Relaxed point defects in Mg4TeSe2S (P-4m2)

Each is one defect in a periodic cell, named by the atoms that it adds and removes. Nearby atoms may have rearranged, and its site needn't be the most stable one. Unless it was free, the lattice is the bulk crystal's, which may come from another functional.

Sb in place of one Se atom (Mg24S6SbSe11Te6, charge +1), loosely relaxed in r2SCAN+rVV10:
48
Lattice="-8.5189 4.2595 0 -8.5189 -8.5189 0 4.2595 0 11.7938" pbc="T T T"
Te -13.267 -3.853 0.688
Mg -8.823 -6.561 1.504
Mg -4.188 -1.841 1.641
Mg -8.375 -2.18 1.728
Mg -12.304 -1.487 1.791
Mg -8.539 2.008 1.759
Mg -4.377 2.222 1.982
Sb -6.326 -6.706 2.743
Se -6.254 -2.122 3.147
Se -10.692 -6.441 3.236
Se -2.151 -2.161 3.185
Se -10.401 -2.082 3.291
Se -6.502 1.959 3.314
Mg -6.181 -4.252 4.515
Mg -10.592 -4.286 4.6
Mg -14.882 -4.429 4.715
Mg -6.365 -0.11 4.749
Mg -2.111 -0.059 4.66
Mg -10.561 0.035 4.711
S -8.375 -4.338 5.742
S -12.7 -4.287 5.895
S -4.19 -4.302 5.932
S 0 -0.031 5.932
S -8.493 -0.048 5.99
S -4.214 -0.028 5.96
Mg -8.503 -6.394 7.111
Mg -8.532 -2.237 7.099
Mg -4.213 -6.445 7.178
Mg -4.245 -2.157 7.189
Mg -0.012 -2.16 7.19
Mg -4.172 2.133 7.182
Se -6.36 2.156 8.514
Se -6.391 -6.368 8.567
Se -10.611 -2.191 8.641
Se -6.438 -2.103 8.57
Se -2.142 -2.134 8.634
Se -2.049 2.199 8.641
Mg -6.328 -4.22 9.887
Mg -2.223 -4.29 10.042
Mg -2.157 0.031 10.04
Mg 2.012 -0.007 9.957
Mg -6.376 0.065 9.981
Mg -10.739 -4.244 10.167
Te -0.013 -3.942 11.648
Te -4.449 4.035 11.696
Te -4.427 -4.302 11.766
Te -4.289 -0.093 11.767
Te -0.032 0.363 11.761

Sb in place of one Se atom (Mg24S6SbSe11Te6, charge +3), loosely relaxed in r2SCAN+rVV10:
48
Lattice="-8.5189 4.2595 0 -8.5189 -8.5189 0 4.2595 0 11.7938" pbc="T T T"
Te -4.388 -3.999 0.073
Te -8.754 -0.145 0.065
Te -4.18 0.245 0.071
Te -8.451 4.231 0.121
Te -8.484 -4.265 0.212
Te -12.493 -4.142 0.162
Mg -10.188 -6.491 0.809
Mg -11.214 -1.761 0.945
Sb -6.328 -5.939 1.194
Mg -8.688 2.073 1.806
Mg -4.175 -1.848 1.876
Mg -4.499 2.274 2.031
Mg -8.295 -2.09 2.059
Se -10.798 -6.433 3.241
Se -10.505 -2.117 3.305
Se -2.156 -2.14 3.335
Se -6.611 2.102 3.308
Se -6.208 -2.027 3.359
Mg -6.321 -4.361 4.391
Mg -10.606 -4.314 4.615
Mg -10.653 -0.014 4.739
Mg -2.155 0.002 4.712
Mg -6.398 0.044 4.857
Mg -6.444 3.908 5.038
S -8.422 -4.388 5.784
S -4.317 -4.367 5.873
S -12.744 -4.284 5.911
S -8.554 -0.007 6.031
S -4.238 0.037 6.027
S -0.065 0.035 6.033
Mg -8.507 -2.246 7.062
Mg -4.301 -2.187 7.098
Mg -4.223 -6.437 7.193
Mg -8.502 -6.363 7.28
Mg -0.137 -2.131 7.256
Mg -4.135 2.148 7.281
Se -6.411 2.141 8.545
Se -10.589 -2.178 8.604
Se -6.421 -2.174 8.582
Se -6.317 -6.474 8.688
Se -2.252 -2.105 8.689
Se -2.074 2.211 8.797
Mg -6.349 -4.298 9.903
Mg -2.197 -4.301 9.947
Mg -6.463 0.007 9.857
Mg 2.227 -0.12 10.065
Mg -2.17 0.026 10.131
Mg -10.512 -4.15 10.213

Sb in place of one Se atom (Mg24S6SbSe11Te6, charge +2, atomic moments summing to 0.5 μB), loosely relaxed in r2SCAN+rVV10:
48
Lattice="-8.5189 4.2595 0 -8.5189 -8.5189 0 4.2595 0 11.7938" pbc="T T T"
Te -12.701 -4.095 0.111
Te -8.022 -4.666 0.602
Mg -12.255 -1.718 1.421
Mg -9.158 -6.965 1.693
Mg -4.193 -1.92 1.697
Mg -8.601 1.839 1.658
Mg -4.416 2.237 1.804
Mg -8.343 -2.196 1.933
Sb -6.426 -6.144 2.483
Se -10.527 -2.077 3.216
Se -2.12 -2.106 3.183
Se -6.539 2.118 3.175
Se -10.909 -6.428 3.348
Se -6.223 -1.993 3.264
Mg -10.679 -4.21 4.603
Mg -10.629 0.051 4.645
Mg -15.071 -4.379 4.674
Mg -6.359 -4.036 4.739
Mg -2.218 -0.058 4.729
Mg -6.388 0.085 4.749
S -12.872 -4.14 5.764
S -8.531 -4.252 5.852
S -4.241 -4.276 5.894
S -8.541 0.016 5.94
S -0.076 0.041 5.944
S -4.288 0.02 6.015
Mg -4.222 2.248 7.09
Mg -4.261 -6.373 7.171
Mg -8.535 -6.349 7.186
Mg -4.264 -2.15 7.169
Mg -8.561 -2.12 7.153
Mg -0.053 -2.125 7.192
Se -6.364 2.197 8.465
Se -6.374 -6.381 8.623
Se -6.408 -2.158 8.573
Se -10.666 -2.136 8.638
Se -2.177 -2.145 8.635
Se -2.138 2.191 8.603
Mg -6.58 -4.261 9.932
Mg -6.237 0.064 9.86
Mg -2.121 0.028 10.023
Mg 2.081 -0.038 10.006
Mg -2.019 -4.272 10.053
Mg -10.584 -4.241 10.088
Te 0.196 -3.888 11.572
Te -4.248 -0.341 11.736
Te -4.282 3.941 11.677
Te -0.006 0.226 11.772

Sb in place of one Se atom (Mg48S12SbSe23Te12, charge -1), relaxed in r2SCAN+rVV10:
96
Lattice="-8.5189 0 11.7938 -4.2595 8.5189 -11.7938 -4.2595 -8.5189 -11.7938" pbc="T T T"
Mg -10.647 -0.004 -18.938
S -8.568 -0.065 -17.616
Mg -8.485 2.126 -16.466
Mg -8.54 -2.167 -16.384
Se -10.659 -2.17 -14.956
Se -6.398 -2.134 -14.974
Se -10.615 2.126 -14.993
Se -6.382 2.126 -14.972
Mg -6.411 -4.254 -13.525
Mg -14.892 0.01 -13.481
Mg -10.621 -0.012 -13.548
Mg -6.373 -0.002 -13.521
Mg -6.374 4.253 -13.519
Te -8.535 -4.263 -11.773
Te -4.288 -4.249 -11.818
Te -12.725 -0.02 -11.82
Te -8.5 -0.005 -11.788
Te -4.256 -0.018 -11.772
Te -8.502 4.257 -11.785
Te -4.252 4.262 -11.772
Mg -4.352 -6.399 -10.071
Mg -12.677 2.126 -10.073
Mg -8.464 2.125 -10.052
Mg -4.241 2.123 -10.058
Mg -8.572 -6.395 -10.041
Mg -4.236 -2.164 -10.035
Mg -12.798 -2.101 -10.034
Mg -8.519 -2.128 -10.045
Mg -8.518 6.383 -10.046
Mg -4.237 6.41 -10.036
Se -6.485 -6.395 -8.578
Se -14.907 -2.204 -8.571
Se -10.649 -2.135 -8.593
Se -6.387 -2.134 -8.595
Sb -14.903 2.125 -8.573
Se -10.546 2.126 -8.579
Se -6.35 2.125 -8.585
Se -6.387 6.385 -8.595
Mg -6.386 -0.008 -7.152
Mg -6.386 4.259 -7.152
Mg -10.652 -4.258 -7.145
Mg -6.386 -4.266 -7.146
Mg -14.905 -0.078 -7.07
Mg -10.653 -0.002 -7.146
Mg -10.651 4.255 -7.146
S -12.773 -4.277 -5.861
S -8.526 -4.258 -5.873
S -8.51 -0.007 -5.878
S -4.263 0.014 -5.875
S -4.263 4.238 -5.874
S -8.51 4.258 -5.877
S -8.526 8.51 -5.872
S -4.308 -4.203 -5.824
S -12.726 -0.067 -5.813
S -12.725 4.318 -5.815
Mg -12.798 2.126 -4.665
Mg -8.506 -6.393 -4.606
Mg -12.753 -2.165 -4.568
Mg -8.521 -2.132 -4.605
Mg -4.28 -2.101 -4.593
Mg -8.532 2.125 -4.613
Mg -4.278 2.126 -4.602
Mg -8.521 6.383 -4.604
Se -10.634 -6.394 -3.166
Se -6.399 -2.097 -3.164
Se -2.139 -2.136 -3.181
Se -10.663 2.125 -3.18
Se -6.406 2.126 -3.162
Se -2.143 2.126 -3.18
Se -10.626 -2.149 -3.139
Se -10.625 6.4 -3.14
Mg -6.361 -4.254 -1.754
Mg -10.635 -4.278 -1.687
Mg -10.651 0.001 -1.718
Mg -6.413 0.006 -1.696
Mg -2.149 -0.015 -1.735
Mg -10.649 4.25 -1.719
Mg -6.413 4.246 -1.694
Te -8.468 -4.247 -0.026
Te -8.536 -0.009 0.034
Te -4.273 -0.003 0.016
Te -0.029 -0.026 -0.03
Te -8.537 4.262 0.035
Mg -8.536 2.127 1.747
Mg -8.538 -2.164 1.758
Se -10.646 -2.064 3.223
Se -6.389 -2.131 3.201
Se -10.65 2.126 3.207
Se -6.426 2.126 3.217
Mg -10.644 -4.19 4.722
Mg -10.645 0.021 4.659
Mg -6.393 -0.008 4.65
Mg -10.645 4.23 4.66
S -8.514 0.009 5.933
Mg -8.493 -2.103 7.226
Mg -8.509 2.126 7.205

Sb in place of one Se atom (Mg48S12SbSe23Te12, atomic moments summing to 0.5 μB), relaxed in r2SCAN+rVV10:
96
Lattice="-8.5189 0 11.7938 -4.2595 8.5189 -11.7938 -4.2595 -8.5189 -11.7938" pbc="T T T"
Mg -10.67 0.004 -18.925
S -12.788 -0.001 -17.644
S -8.583 -0.014 -17.592
Mg -8.546 -2.155 -16.375
Mg -8.528 2.129 -16.365
Se -6.396 -2.11 -14.979
Se -10.658 -2.162 -14.943
Se -10.655 2.134 -14.94
Se -6.378 2.13 -14.948
Mg -6.425 -4.241 -13.533
Mg -14.898 0.021 -13.497
Mg -10.62 -0.019 -13.522
Mg -6.369 -0.004 -13.489
Mg -6.371 4.261 -13.486
Te -8.525 -4.259 -11.759
Te -4.298 -4.233 -11.821
Te -12.745 -0.022 -11.802
Te -8.503 -0.003 -11.767
Te -8.506 4.262 -11.764
Te -4.305 8.455 -11.848
Te -4.248 -0.023 -11.739
Te -4.249 4.262 -11.741
Mg -4.505 -6.422 -10.18
Mg -12.532 2.176 -10.173
Mg -8.607 -6.391 -10.034
Mg -4.256 -2.167 -10.012
Mg -12.783 -2.09 -9.999
Mg -8.519 -2.129 -10.029
Mg -8.428 2.129 -10.038
Mg -4.233 2.121 -10.027
Mg -8.518 6.391 -10.033
Mg -4.256 6.41 -10.013
Sb -14.91 2.117 -8.791
Se -6.506 -6.395 -8.574
Se -10.643 -2.125 -8.563
Se -6.392 -2.135 -8.567
Se -10.529 2.135 -8.574
Se -6.339 2.13 -8.554
Se -6.392 6.396 -8.569
Se -14.913 -2.064 -8.534
Mg -10.651 -4.252 -7.122
Mg -6.406 -4.269 -7.141
Mg -10.635 0.009 -7.137
Mg -6.387 -0.005 -7.13
Mg -10.622 4.258 -7.136
Mg -6.384 4.266 -7.131
Mg -14.927 -0.006 -6.936
S -12.781 -4.254 -5.858
S -8.524 -4.256 -5.855
S -8.512 0.005 -5.86
S -4.254 0.004 -5.873
S -8.505 4.259 -5.856
S -4.256 4.257 -5.867
S -4.301 -4.261 -5.831
S -12.73 -0.008 -5.812
S -12.71 4.271 -5.801
Mg -8.52 -6.386 -4.592
Mg -12.753 -2.142 -4.572
Mg -8.521 -2.124 -4.598
Mg -4.277 -2.116 -4.608
Mg -12.748 2.128 -4.566
Mg -8.51 2.13 -4.589
Mg -4.269 2.129 -4.603
Mg -8.518 6.386 -4.592
Se -10.657 -6.387 -3.172
Se -2.141 -2.159 -3.196
Se -6.387 -2.09 -3.175
Se -2.144 2.131 -3.168
Se -10.632 -2.134 -3.14
Se -10.624 2.129 -3.126
Se -6.387 2.132 -3.144
Se -10.626 6.398 -3.134
Mg -2.175 -0.026 -1.756
Mg -10.651 -4.274 -1.707
Mg -6.346 -4.224 -1.746
Mg -10.639 -0.006 -1.682
Mg -6.406 0.008 -1.685
Mg -10.64 4.266 -1.684
Mg -6.409 4.251 -1.675
Te -8.475 -4.188 -0.047
Te -4.266 0 0.027
Te -8.522 0.003 0.067
Te -8.528 4.286 0.071
Mg -8.519 -2.146 1.784
Mg -8.539 2.142 1.776
Se -6.384 -2.129 3.227
Se -10.647 2.131 3.247
Se -6.434 2.132 3.249
Se -10.646 -2.195 3.254
Mg -10.644 -0.019 4.66
Mg -6.393 -0.004 4.672
Mg -10.647 4.28 4.663
Mg -10.621 -4.248 4.849
S -8.522 -0.004 5.937
Mg -8.488 -2.111 7.229
Mg -8.531 2.131 7.194
